Relaxed point defects in K2BiS2 (P21/c)

Each is one defect in a periodic cell, named by the atoms that it adds and removes. Nearby atoms may have rearranged, and its site needn't be the most stable one. Unless it was free, the lattice is the bulk crystal's, which may come from another functional.

One Bi vacancy (Bi11K24S24, net moment 1 μB), relaxed in r2SCAN+rVV10:
59
Lattice="0 10.482 0 -10.0546 0 6.492 4.6239 0 15.349" pbc="T T T"
K -1.63 1.739 3.269
Bi -1.923 5.712 3.588
Bi 0.919 4.514 3.699
S -3.507 3.867 4.243
S -3.246 9.845 4.478
K -0.239 9.214 4.572
K -5.601 1.472 4.817
K -5.245 6.359 5.325
S -7.776 4.522 5.558
S -7.206 9.134 6.071
S 0.758 4.045 6.172
Bi -8.903 0.438 6.619
Bi -3.46 9.287 6.914
K -9.19 6.954 7.023
K -1.871 2.445 7.183
K -0.895 6.387 7.503
S -1.024 9.555 7.659
S -4.481 0.892 7.863
S -3.697 5.094 7.883
K -6.357 3.305 8.138
S -8.733 0.859 9.15
K -6.485 9.202 9.141
K 1.938 3.909 9.242
K 1.356 10.18 9.778
Bi -4.48 6.06 10.02
S -8.49 6.956 10.109
S -0.553 2.3 10.22
S 0.2 6.364 10.455
K -3.544 1.542 10.685
K -1.9 8.716 10.91
Bi -1.467 4.555 11.116
S -5.404 4.036 11.213
K -7.32 1.622 11.98
S -5.014 9.437 12.023
S 3.032 4.175 12.226
S 3.414 10.062 12.428
K -6.957 6.408 12.735
K 0.795 1.819 13.015
K 1.015 6.491 13.542
S -1.19 4.309 13.655
S -0.803 9.251 13.877
K -4.193 3.542 14.088
Bi -5.395 9.464 14.534
Bi -2.602 0.367 14.638
K -2.624 6.888 14.791
S -6.285 1.336 14.906
Bi 3.033 9.619 14.885
K 3.943 3.644 15.108
S -5.526 5.883 15.507
S 2.023 1.252 15.791
S 2.41 6.057 16.439
K -0.128 3.825 16.681
K 0.19 9.1 17.012
S -2.129 0.893 17.064
K -5.079 1.926 17.735
S -1.662 6.594 17.732
Bi -6.218 6.414 17.885
Bi -3.52 5.019 18.417
K -3.57 8.939 18.471
